Relaxed structures from a DFT study of an N vacancy near the interface of h-BN on monolayer WSe2

They can include metastable forms and reference structures, such as a clean host or a free molecule. Learned potentials proposed many of the starting structures, and made any amorphous part.

A reaction's end (B84HN83Se32W16, charge +2), relaxed in r2SCAN+rVV10:
216
Lattice="13.1978 0 0 0 11.4296 0 0 0 16.7688" pbc="T T T"
Se 1.662 2.535 1.582
Se 4.958 2.541 1.587
Se 8.259 2.539 1.591
Se 11.556 2.538 1.585
Se 0.004 5.385 1.589
Se 3.313 5.391 1.59
Se 6.608 5.388 1.599
Se 9.906 5.392 1.6
Se 1.658 8.246 1.581
Se 4.963 8.246 1.586
Se 8.258 8.246 1.59
Se 11.556 8.243 1.587
Se 0.009 11.108 1.579
Se 3.307 11.104 1.58
Se 6.608 11.111 1.582
Se 9.906 11.104 1.581
W 0.012 1.582 3.247
W 3.309 1.579 3.248
W 9.91 1.579 3.249
W 1.658 10.152 3.244
W 4.959 10.155 3.247
W 8.257 10.156 3.247
W 11.559 10.153 3.246
W 6.607 1.584 3.25
W 1.661 4.437 3.252
W 4.958 4.439 3.262
W 8.258 4.438 3.266
W 11.557 4.436 3.26
W 0.011 7.293 3.25
W 3.309 7.298 3.25
W 6.609 7.297 3.258
W 9.909 7.298 3.261
Se 1.661 2.53 4.912
Se 4.955 2.529 4.916
Se 8.259 2.523 4.915
Se 11.561 2.527 4.915
Se 0.011 5.389 4.917
Se 3.305 5.396 4.917
Se 6.607 5.395 4.933
Se 9.908 5.391 4.932
Se 1.658 8.252 4.912
Se 4.956 8.253 4.914
Se 8.256 8.258 4.916
Se 11.565 8.252 4.914
Se 0.012 11.108 4.908
Se 3.304 11.102 4.909
Se 6.606 11.109 4.91
Se 9.907 11.102 4.909
N 10.526 0.15 8.347
B 6.756 0.697 8.338
N 8.175 0.967 8.309
B 11.009 1.5 8.336
N 5.832 1.803 8.342
B 8.649 2.304 8.297
N 3.452 2.598 8.344
N 10.047 2.611 8.311
B 6.297 3.156 8.328
N 7.757 3.458 8.312
B 10.534 3.923 8.333
B 3.912 3.952 8.344
N 5.348 4.232 8.329
N 11.898 4.241 8.345
B 10.044 6.405 8.312
N 11.427 6.64 8.327
N 9.107 7.463 8.301
B 11.926 8.033 8.333
N 0.138 8.297 8.35
N 6.756 8.315 8.326
B 9.592 8.863 8.303
N 10.99 9.12 8.333
B 7.227 9.69 8.322
N 8.643 9.938 8.303
B 9.12 11.302 8.317
N 3.933 0.154 8.374
B 0.158 0.684 8.365
N 1.567 0.961 8.356
B 4.402 1.516 8.353
N 12.407 1.779 8.354
B 2.032 2.321 8.353
B 12.873 3.131 8.354
N 1.081 3.414 8.366
B 8.304 4.745 8.371
B 1.561 4.768 8.379
N 2.978 5.042 8.38
B 5.768 5.575 8.369
B 12.413 5.586 8.351
N 0.613 5.857 8.379
B 3.442 6.401 8.361
N 4.878 6.673 8.352
B 1.092 7.219 8.363
B 7.704 7.283 8.358
N 2.508 7.489 8.361
B 5.33 8.046 8.351
B 2.978 8.854 8.36
N 4.398 9.127 8.37
B 0.621 9.665 8.36
N 2.037 9.94 8.355
B 4.868 10.494 8.373
B 11.472 10.488 8.357
N 6.287 10.768 8.364
N 12.878 10.755 8.379
B 2.513 11.304 8.36
N 7.279 5.853 8.62
H 7.279 5.858 9.666
B 3.901 0.149 11.637
B 10.502 0.148 11.617
N 0.132 0.694 11.62
N 6.731 0.693 11.617
B 1.547 0.966 11.633
B 8.144 0.963 11.62
N 4.375 1.51 11.63
N 10.973 1.51 11.604
B 5.786 1.779 11.636
B 12.389 1.782 11.621
N 2.018 2.327 11.627
N 8.616 2.326 11.606
B 3.431 2.597 11.641
B 10.032 2.595 11.614
N 6.26 3.142 11.637
N 12.859 3.143 11.611
B 1.077 3.415 11.631
B 7.672 3.408 11.645
N 3.904 3.96 11.643
N 10.502 3.959 11.594
B 11.92 4.231 11.615
N 1.548 4.776 11.627
N 8.144 4.777 11.639
B 2.96 5.048 11.649
B 9.565 5.048 11.634
N 12.388 5.592 11.606
B 0.607 5.865 11.629
N 3.433 6.409 11.647
N 10.031 6.408 11.609
B 11.45 6.682 11.619
N 1.076 7.225 11.625
B 2.489 7.499 11.645
B 9.093 7.5 11.644
N 11.917 8.041 11.611
B 0.135 8.315 11.628
N 2.96 8.858 11.637
N 9.559 8.857 11.615
B 4.372 9.133 11.648
B 10.976 9.131 11.622
N 0.604 9.675 11.624
N 7.202 9.673 11.627
B 2.017 9.948 11.637
B 8.616 9.947 11.627
N 4.845 10.491 11.631
N 11.444 10.49 11.612
B 6.257 10.763 11.633
B 12.86 10.763 11.626
N 2.489 11.307 11.63
N 9.087 11.306 11.607
B 5.314 4.227 11.668
N 5.79 5.592 11.677
B 7.2 5.865 11.73
B 4.841 6.685 11.674
N 7.674 7.223 11.655
N 5.317 8.042 11.652
B 6.727 8.319 11.66
N 3.908 0.146 14.888
N 10.507 0.146 14.876
B 0.136 0.689 14.892
B 6.735 0.689 14.897
N 1.55 0.962 14.906
N 8.149 0.962 14.901
B 4.378 1.506 14.905
B 10.978 1.506 14.891
N 5.793 1.778 14.902
N 12.392 1.778 14.892
B 2.021 2.322 14.908
B 8.62 2.322 14.902
N 3.435 2.595 14.911
N 10.034 2.595 14.896
B 6.263 3.138 14.912
B 12.863 3.139 14.901
N 1.078 3.412 14.894
N 7.677 3.412 14.893
B 3.905 3.955 14.911
B 10.506 3.955 14.895
N 5.321 4.228 14.92
N 11.919 4.228 14.903
B 1.55 4.772 14.888
B 8.149 4.772 14.888
N 2.964 5.043 14.884
N 9.563 5.043 14.87
B 5.792 5.588 14.915
B 12.392 5.588 14.9
N 0.608 5.861 14.884
N 7.207 5.861 14.886
B 3.435 6.404 14.906
B 10.035 6.404 14.893
N 4.849 6.676 14.917
N 11.448 6.676 14.899
B 1.079 7.221 14.902
B 7.678 7.222 14.905
N 2.493 7.493 14.906
N 9.092 7.493 14.896
B 5.32 8.038 14.916
B 11.92 8.038 14.902
N 0.136 8.309 14.904
N 6.735 8.31 14.911
B 2.964 8.854 14.914
B 9.564 8.854 14.904
N 4.378 9.127 14.903
N 10.977 9.127 14.889
B 0.607 9.67 14.901
B 7.206 9.671 14.904
N 2.021 9.942 14.914
N 8.62 9.943 14.908
B 4.849 10.487 14.891
B 11.449 10.487 14.879
N 6.263 10.758 14.877
N 12.862 10.758 14.871
B 2.493 11.303 14.907
B 9.093 11.304 14.899

A reaction's end (B84HN83Se32W16, charge +2), relaxed in r2SCAN+rVV10:
216
Lattice="13.1978 0 0 0 11.4296 0 0 0 16.7688" pbc="T T T"
Se 1.069 2.839 1.574
Se 4.371 2.837 1.574
Se 7.67 2.843 1.583
Se 10.968 2.842 1.583
Se 2.72 5.693 1.575
Se 6.022 5.693 1.582
Se 9.319 5.695 1.594
Se 12.612 5.692 1.582
Se 1.069 8.549 1.574
Se 7.673 8.55 1.583
Se 4.371 8.552 1.574
Se 10.965 8.551 1.583
Se 2.719 11.408 1.572
Se 6.021 11.41 1.576
Se 9.318 11.411 1.578
Se 12.617 11.41 1.576
W 2.72 1.884 3.239
W 6.019 1.885 3.243
W 9.319 1.885 3.247
W 12.621 1.885 3.243
W 1.071 4.741 3.242
W 4.369 4.74 3.242
W 2.721 7.599 3.239
W 6.019 7.6 3.244
W 12.62 7.6 3.245
W 1.072 10.456 3.238
W 4.369 10.458 3.238
W 7.67 10.458 3.244
W 10.969 10.46 3.244
W 7.669 4.743 3.255
W 10.969 4.742 3.256
W 9.32 7.601 3.256
Se 1.073 2.837 4.905
Se 4.367 2.834 4.905
Se 7.666 2.833 4.91
Se 10.972 2.83 4.91
Se 2.72 5.695 4.904
Se 6.01 5.696 4.909
Se 9.318 5.695 4.931
Se 12.624 5.696 4.91
Se 1.074 8.553 4.904
Se 4.366 8.556 4.904
Se 7.664 8.556 4.91
Se 10.974 8.558 4.91
Se 2.718 11.408 4.902
Se 6.015 11.409 4.904
Se 9.318 11.409 4.908
Se 12.623 11.409 4.904
B 10.711 2.162 8.347
B 8.333 2.961 8.343
N 9.738 3.281 8.344
B 5.934 3.79 8.343
B 12.605 3.793 8.347
N 7.397 4.063 8.335
N 5.03 4.896 8.349
N 11.642 4.913 8.343
B 7.614 5.395 8.344
B 5.458 6.26 8.346
B 12.144 6.267 8.349
N 6.919 6.553 8.342
N 11.178 7.338 8.35
B 7.378 7.922 8.346
N 8.804 8.147 8.345
B 11.655 8.736 8.348
B 9.289 9.547 8.346
N 10.695 9.798 8.35
N 5.981 0 8.394
N 12.579 0.002 8.391
B 2.209 0.542 8.359
B 8.814 0.539 8.351
N 3.622 0.815 8.362
N 10.223 0.822 8.353
B 6.445 1.353 8.37
B 13.058 1.355 8.371
N 1.266 1.631 8.361
N 7.867 1.628 8.354
B 4.083 2.17 8.357
N 5.505 2.442 8.354
N 12.108 2.452 8.353
B 1.739 2.986 8.356
N 3.149 3.263 8.359
N 0.797 4.083 8.354
B 10.327 4.527 8.353
B 3.606 4.62 8.369
B 1.274 5.44 8.37
N 2.679 5.715 8.393
H 9.383 5.734 8.383
N 0.33 6.534 8.357
B 3.14 7.076 8.371
B 9.814 7.21 8.358
N 4.559 7.351 8.355
B 0.803 7.9 8.355
N 2.209 8.166 8.36
B 5.026 8.715 8.354
N 6.45 8.984 8.355
N 13.052 8.983 8.355
B 2.679 9.528 8.356
N 4.094 9.799 8.359
B 0.329 10.348 8.369
B 6.92 10.35 8.369
N 1.737 10.613 8.358
N 8.339 10.61 8.352
B 4.563 11.159 8.373
B 11.174 11.165 8.366
N 10.217 4.628 11.547
N 7.859 5.445 11.54
N 9.745 7.077 11.546
B 5.972 0.002 11.631
B 12.574 0.002 11.633
N 2.203 0.547 11.634
N 8.802 0.546 11.609
B 3.617 0.819 11.639
B 10.216 0.817 11.62
N 6.445 1.363 11.615
N 13.044 1.363 11.624
B 1.261 1.635 11.637
B 7.858 1.632 11.615
N 4.089 2.18 11.627
N 10.687 2.179 11.598
B 5.501 2.45 11.625
B 12.103 2.45 11.62
N 1.732 2.996 11.628
N 8.331 2.995 11.579
B 3.146 3.268 11.635
B 9.745 3.264 11.591
N 5.974 3.812 11.597
N 12.573 3.812 11.602
B 0.792 4.084 11.627
B 7.386 4.081 11.589
N 3.618 4.629 11.621
B 5.03 4.9 11.617
B 11.634 4.9 11.594
N 1.261 5.445 11.619
B 2.676 5.718 11.632
B 9.274 5.717 11.565
N 5.503 6.261 11.596
N 12.102 6.261 11.585
B 0.322 6.534 11.621
B 6.914 6.535 11.589
N 3.147 7.078 11.624
B 4.559 7.352 11.624
B 11.163 7.351 11.594
N 0.79 7.894 11.62
N 7.388 7.894 11.58
B 2.204 8.168 11.635
B 8.801 8.169 11.591
N 5.031 8.711 11.617
N 11.63 8.71 11.602
B 6.443 8.985 11.617
B 13.047 8.984 11.628
N 2.675 9.527 11.632
N 9.273 9.526 11.597
B 4.087 9.8 11.636
B 10.688 9.8 11.617
N 0.318 10.343 11.628
N 6.916 10.343 11.614
B 1.732 10.616 11.64
B 8.329 10.615 11.62
N 4.56 11.16 11.629
N 11.158 11.159 11.617
N 9.274 5.714 14.835
N 5.974 -0.001 14.859
N 12.573 -0.001 14.861
B 2.204 0.543 14.903
B 8.803 0.543 14.888
N 3.618 0.816 14.897
N 10.217 0.816 14.883
B 6.446 1.359 14.878
B 13.045 1.359 14.884
N 1.261 1.631 14.896
N 7.86 1.631 14.881
B 4.089 2.176 14.898
B 10.689 2.176 14.886
N 5.504 2.448 14.889
N 12.103 2.448 14.887
B 1.732 2.992 14.899
B 8.331 2.992 14.881
N 3.146 3.265 14.895
N 9.745 3.265 14.874
B 5.974 3.809 14.891
B 12.574 3.809 14.893
N 0.789 4.082 14.893
N 7.388 4.082 14.876
B 3.617 4.625 14.884
B 10.216 4.625 14.866
N 5.031 4.897 14.888
N 11.63 4.897 14.879
B 1.262 5.442 14.883
B 7.86 5.442 14.864
N 2.675 5.714 14.86
B 5.503 6.258 14.887
B 12.103 6.258 14.885
N 0.319 6.531 14.886
N 6.918 6.531 14.872
B 3.146 7.074 14.883
B 9.746 7.074 14.864
N 4.561 7.346 14.887
N 11.159 7.346 14.874
B 0.79 7.891 14.896
B 7.388 7.891 14.881
N 2.204 8.162 14.896
N 8.803 8.163 14.874
B 5.031 8.707 14.894
B 11.631 8.707 14.889
N 6.445 8.979 14.885
N 13.044 8.979 14.891
B 2.675 9.524 14.905
B 9.274 9.524 14.889
N 4.089 9.796 14.899
N 10.688 9.796 14.886
B 0.318 10.34 14.887
B 6.916 10.34 14.879
N 1.732 10.612 14.902
N 8.331 10.612 14.886
B 4.561 11.157 14.887
B 11.16 11.157 14.88

A reaction's end (B84HN83Se32W16, charge +2), relaxed in r2SCAN+rVV10:
216
Lattice="13.1978 0 0 0 11.4296 0 0 0 16.7688" pbc="T T T"
Se 1.306 2.847 1.569
Se 4.603 2.846 1.568
Se 7.905 2.851 1.574
Se 11.204 2.851 1.573
Se 2.957 5.702 1.571
Se 6.253 5.698 1.571
Se 9.557 5.701 1.578
Se 12.851 5.698 1.574
Se 1.304 8.558 1.568
Se 4.605 8.559 1.568
Se 7.905 8.56 1.578
Se 11.207 8.561 1.57
Se 2.955 11.414 1.567
Se 6.257 11.422 1.567
Se 9.556 11.421 1.566
Se 12.857 11.42 1.568
W 2.955 1.891 3.234
W 6.253 1.896 3.235
W 9.556 1.895 3.237
W 12.857 1.895 3.236
W 1.308 4.749 3.237
W 4.604 4.748 3.237
W 11.207 4.75 3.246
W 7.903 4.753 3.244
W 2.956 7.608 3.235
W 6.245 7.599 3.236
W 9.565 7.606 3.237
W 12.857 7.606 3.237
W 1.307 10.463 3.233
W 4.608 10.465 3.233
W 7.908 10.479 3.233
W 11.207 10.469 3.234
Se 1.309 2.845 4.901
Se 4.6 2.843 4.9
Se 7.902 2.844 4.901
Se 11.207 2.841 4.903
Se 2.956 5.704 4.901
Se 6.246 5.698 4.905
Se 9.554 5.703 4.914
Se 12.86 5.702 4.905
Se 1.307 8.561 4.9
Se 4.6 8.563 4.9
Se 7.901 8.565 4.877
Se 11.213 8.566 4.899
Se 2.955 11.414 4.898
Se 6.254 11.422 4.897
Se 9.557 11.42 4.899
Se 12.86 11.419 4.897
H 8.718 8.116 6.96
N 8.786 8.081 8.025
B 8.792 0.524 8.348
B 8.317 2.96 8.344
N 9.721 3.275 8.332
B 10.227 4.584 8.339
B 9.736 6.915 8.281
N 11.09 7.266 8.348
B 7.314 7.864 8.321
B 11.597 8.665 8.342
B 9.278 9.534 8.283
N 10.664 9.761 8.343
B 6.894 10.322 8.35
N 8.319 10.576 8.32
B 2.185 0.51 8.363
N 3.604 0.788 8.371
N 10.199 0.799 8.36
B 6.43 1.336 8.372
B 13.032 1.326 8.377
N 1.242 1.599 8.364
N 7.85 1.611 8.354
B 4.076 2.15 8.367
B 10.68 2.156 8.352
N 5.502 2.432 8.368
N 12.083 2.421 8.365
B 1.715 2.958 8.362
N 3.131 3.236 8.362
B 5.964 3.791 8.366
B 12.561 3.768 8.362
N 0.766 4.051 8.366
N 7.415 4.086 8.355
B 3.597 4.592 8.382
N 5.024 4.87 8.376
N 11.595 4.877 8.354
B 1.246 5.405 8.389
B 7.847 5.423 8.369
N 2.657 5.681 8.407
B 5.476 6.221 8.393
B 12.102 6.218 8.373
N 0.294 6.496 8.385
N 6.935 6.502 8.386
B 3.124 7.04 8.398
N 4.55 7.312 8.394
B 0.77 7.858 8.374
N 2.181 8.128 8.383
B 4.996 8.678 8.384
N 13.002 8.932 8.356
N 6.428 8.95 8.357
B 2.65 9.492 8.371
N 4.068 9.766 8.378
B 0.292 10.303 8.369
N 1.705 10.576 8.358
B 4.54 11.129 8.381
B 11.147 11.14 8.376
N 5.962 11.402 8.386
N 12.55 11.396 8.394
N 9.704 7.043 11.523
N 2.164 0.513 11.636
N 8.762 0.512 11.597
B 3.577 0.785 11.642
B 10.177 0.784 11.611
N 6.406 1.329 11.616
N 13.004 1.329 11.624
B 1.222 1.601 11.639
B 7.818 1.599 11.614
N 4.049 2.145 11.634
N 10.648 2.145 11.601
B 5.462 2.416 11.632
B 12.063 2.416 11.621
N 1.692 2.962 11.634
N 8.291 2.961 11.592
B 3.106 3.234 11.643
B 9.705 3.231 11.598
N 5.935 3.778 11.615
N 12.533 3.778 11.609
B 0.751 4.05 11.632
B 7.346 4.047 11.605
N 3.578 4.595 11.635
N 10.177 4.594 11.563
B 4.991 4.866 11.632
B 11.593 4.865 11.595
N 1.221 5.411 11.626
N 7.82 5.41 11.565
B 2.636 5.683 11.642
B 9.233 5.68 11.565
N 5.464 6.227 11.611
N 12.062 6.227 11.579
B 0.281 6.5 11.62
B 6.874 6.499 11.595
N 3.107 7.044 11.634
B 4.519 7.316 11.632
B 11.123 7.316 11.573
N 0.75 7.86 11.618
N 7.348 7.86 11.564
B 2.165 8.133 11.639
B 8.761 8.134 11.567
N 4.992 8.677 11.618
N 11.591 8.676 11.579
B 13.007 8.949 11.617
B 6.403 8.95 11.607
N 2.635 9.493 11.635
N 9.233 9.492 11.56
B 4.048 9.766 11.637
B 10.649 9.766 11.591
N 0.278 10.309 11.622
N 6.877 10.309 11.598
B 1.693 10.582 11.64
B 8.289 10.583 11.597
N 4.52 11.126 11.629
N 11.119 11.125 11.601
B 5.932 11.398 11.626
B 12.535 11.398 11.625
N 9.238 5.679 14.837
B 2.168 0.508 14.903
B 8.768 0.508 14.881
N 3.583 0.781 14.892
N 10.182 0.781 14.871
B 6.41 1.324 14.875
B 13.01 1.324 14.88
N 1.225 1.596 14.898
N 7.824 1.596 14.879
B 4.054 2.141 14.896
B 10.653 2.141 14.879
N 5.468 2.413 14.885
N 12.067 2.413 14.879
B 1.696 2.957 14.903
B 8.296 2.957 14.883
N 3.111 3.23 14.904
N 9.709 3.23 14.879
B 5.939 3.773 14.894
B 12.538 3.773 14.892
N 0.754 4.046 14.896
N 7.353 4.047 14.88
B 3.581 4.59 14.894
B 10.181 4.59 14.87
N 4.996 4.862 14.9
N 11.595 4.862 14.886
B 1.226 5.407 14.883
B 7.824 5.407 14.863
N 2.639 5.678 14.867
B 5.467 6.223 14.89
B 12.067 6.223 14.882
N 0.283 6.496 14.88
N 6.882 6.496 14.867
B 3.111 7.039 14.883
B 9.71 7.039 14.855
N 4.525 7.311 14.889
N 11.124 7.311 14.868
B 0.755 7.856 14.889
B 7.353 7.856 14.872
N 2.169 8.127 14.888
N 8.768 8.128 14.857
B 4.996 8.672 14.894
B 11.595 8.672 14.88
N 6.41 8.944 14.883
N 13.009 8.944 14.889
B 2.639 9.488 14.903
B 9.239 9.489 14.877
N 4.053 9.761 14.898
N 10.652 9.761 14.875
B 0.282 10.305 14.888
B 6.881 10.305 14.878
N 1.696 10.577 14.908
N 8.295 10.577 14.883
B 4.525 11.122 14.884
B 11.124 11.122 14.87
N 5.939 11.393 14.859
N 12.537 11.393 14.859

A reaction's end (B84HN83Se32W16, charge +2), relaxed in r2SCAN+rVV10:
216
Lattice="13.1978 0 0 0 11.4296 0 0 0 16.7688" pbc="T T T"
Se 1.357 2.146 1.584
Se 4.66 2.143 1.584
Se 11.257 2.148 1.593
Se 7.958 2.15 1.592
Se 3.008 4.999 1.585
Se 6.311 5 1.592
Se 9.607 5.002 1.603
Se 12.901 5 1.592
Se 1.358 7.856 1.584
Se 4.659 7.859 1.584
Se 7.962 7.856 1.592
Se 11.253 7.859 1.592
Se 3.008 10.716 1.581
Se 6.309 10.716 1.585
Se 9.606 10.719 1.588
Se 12.905 10.716 1.585
W 3.009 1.191 3.248
W 3.01 6.905 3.249
W 1.36 9.763 3.248
W 4.657 9.764 3.248
W 6.308 1.191 3.252
W 9.608 1.193 3.256
W 12.91 1.191 3.252
W 1.36 4.048 3.252
W 4.658 4.047 3.252
W 11.258 4.048 3.266
W 7.957 4.05 3.265
W 6.307 6.908 3.254
W 9.609 6.907 3.265
W 12.908 6.907 3.254
W 7.959 9.765 3.254
W 11.257 9.767 3.253
Se 1.361 2.144 4.915
Se 4.656 2.141 4.914
Se 7.954 2.14 4.92
Se 11.261 2.137 4.92
Se 3.008 5.001 4.913
Se 6.299 5.003 4.918
Se 9.607 5.002 4.941
Se 12.914 5.003 4.92
Se 1.363 7.86 4.913
Se 4.654 7.863 4.914
Se 7.954 7.863 4.92
Se 11.262 7.866 4.919
Se 3.007 10.716 4.912
Se 6.303 10.715 4.914
Se 9.607 10.716 4.917
Se 12.911 10.715 4.914
N 7.784 3.435 8.338
B 7.994 4.768 8.341
N 7.305 5.927 8.342
N 4.01 0.188 8.369
N 10.611 0.195 8.359
B 0.248 0.729 8.379
B 6.833 0.726 8.378
N 1.653 1.005 8.372
N 8.255 1.002 8.365
B 4.47 1.543 8.365
B 11.098 1.537 8.355
N 5.892 1.815 8.362
N 12.496 1.826 8.36
B 8.721 2.335 8.352
B 2.126 2.36 8.366
N 3.536 2.637 8.37
N 10.125 2.656 8.355
B 6.32 3.163 8.351
B 12.992 3.166 8.355
N 1.185 3.457 8.361
B 10.716 3.902 8.366
B 3.993 3.994 8.38
N 5.417 4.269 8.361
N 12.03 4.286 8.356
B 1.661 4.814 8.377
N 3.066 5.089 8.402
H 9.779 5.114 8.393
B 5.845 5.634 8.354
B 12.532 5.641 8.359
N 0.718 5.908 8.363
B 3.527 6.45 8.38
B 10.201 6.579 8.367
N 4.946 6.725 8.366
N 11.565 6.712 8.36
B 1.19 7.274 8.363
B 7.766 7.296 8.351
N 2.596 7.54 8.367
N 9.192 7.519 8.351
B 5.414 8.089 8.363
B 12.043 8.109 8.357
N 0.242 8.357 8.365
N 6.838 8.358 8.365
B 3.067 8.902 8.365
B 9.677 8.92 8.355
N 4.482 9.172 8.366
N 11.082 9.172 8.357
B 0.717 9.721 8.381
B 7.308 9.723 8.381
N 2.124 9.987 8.372
N 8.726 9.983 8.365
B 4.95 10.532 8.38
B 11.562 10.539 8.373
N 6.369 10.803 8.403
N 12.966 10.805 8.4
B 2.596 11.345 8.37
B 9.202 11.342 8.361
N 8.249 4.822 11.548
B 4.006 0.196 11.649
B 10.606 0.195 11.63
N 0.236 0.741 11.633
N 6.835 0.741 11.624
B 1.651 1.013 11.647
B 8.248 1.01 11.624
N 4.479 1.557 11.636
N 11.077 1.557 11.608
B 5.891 1.827 11.634
B 12.493 1.828 11.629
N 2.122 2.374 11.637
N 8.721 2.373 11.588
B 3.536 2.645 11.644
B 10.135 2.642 11.6
N 6.364 3.19 11.605
N 12.963 3.19 11.612
B 1.182 3.462 11.637
B 7.776 3.459 11.597
N 4.008 4.006 11.63
N 10.607 4.006 11.556
B 5.42 4.278 11.626
B 12.024 4.278 11.603
N 1.651 4.823 11.628
B 3.066 5.096 11.641
B 9.664 5.094 11.574
N 5.893 5.639 11.605
N 12.492 5.639 11.594
B 0.712 5.912 11.63
B 7.304 5.913 11.597
N 3.537 6.456 11.633
N 10.135 6.455 11.556
B 4.948 6.729 11.633
B 11.553 6.729 11.603
N 1.18 7.272 11.63
N 7.778 7.272 11.589
B 2.594 7.545 11.645
B 9.191 7.546 11.6
N 5.421 8.089 11.626
N 12.02 8.088 11.611
B 0.239 8.361 11.637
B 6.833 8.362 11.626
N 3.065 8.905 11.641
N 9.663 8.904 11.607
B 4.477 9.178 11.645
B 11.078 9.177 11.627
N 0.708 9.721 11.637
N 7.306 9.721 11.623
B 2.122 9.994 11.65
B 8.719 9.993 11.629
N 4.95 10.538 11.638
N 11.548 10.537 11.626
B 6.362 10.809 11.64
B 12.964 10.809 11.643
N 2.593 11.354 11.643
N 9.192 11.353 11.619
N 9.666 5.093 14.845
N 4.01 0.194 14.909
N 10.609 0.195 14.896
B 0.24 0.738 14.894
B 6.838 0.738 14.889
N 1.653 1.01 14.904
N 8.252 1.01 14.889
B 4.481 1.555 14.909
B 11.081 1.555 14.897
N 5.896 1.827 14.9
N 12.495 1.827 14.899
B 2.124 2.371 14.909
B 8.723 2.371 14.891
N 3.538 2.643 14.903
N 10.137 2.644 14.882
B 6.366 3.187 14.9
B 12.966 3.187 14.903
N 1.181 3.46 14.905
N 7.781 3.46 14.887
B 4.009 4.004 14.891
B 10.608 4.004 14.873
N 5.423 4.276 14.893
N 12.022 4.276 14.885
B 1.654 4.821 14.894
B 8.252 4.821 14.876
N 3.067 5.093 14.87
B 5.895 5.636 14.895
B 12.495 5.636 14.893
N 0.711 5.909 14.899
N 7.31 5.909 14.884
B 3.538 6.452 14.893
B 10.138 6.453 14.874
N 4.953 6.724 14.895
N 11.552 6.725 14.883
B 1.182 7.27 14.906
B 7.781 7.27 14.892
N 2.596 7.541 14.908
N 9.195 7.541 14.885
B 5.423 8.086 14.904
B 12.023 8.086 14.898
N 0.238 8.358 14.899
N 6.837 8.358 14.892
B 3.067 8.902 14.915
B 9.666 8.903 14.898
N 4.481 9.175 14.91
N 11.08 9.175 14.898
B 0.71 9.719 14.895
B 7.309 9.719 14.887
N 2.124 9.99 14.908
N 8.723 9.99 14.892
B 4.953 10.536 14.899
B 11.552 10.536 14.891
N 6.367 10.807 14.869
N 12.966 10.807 14.87
B 2.596 11.351 14.911
B 9.195 11.351 14.897
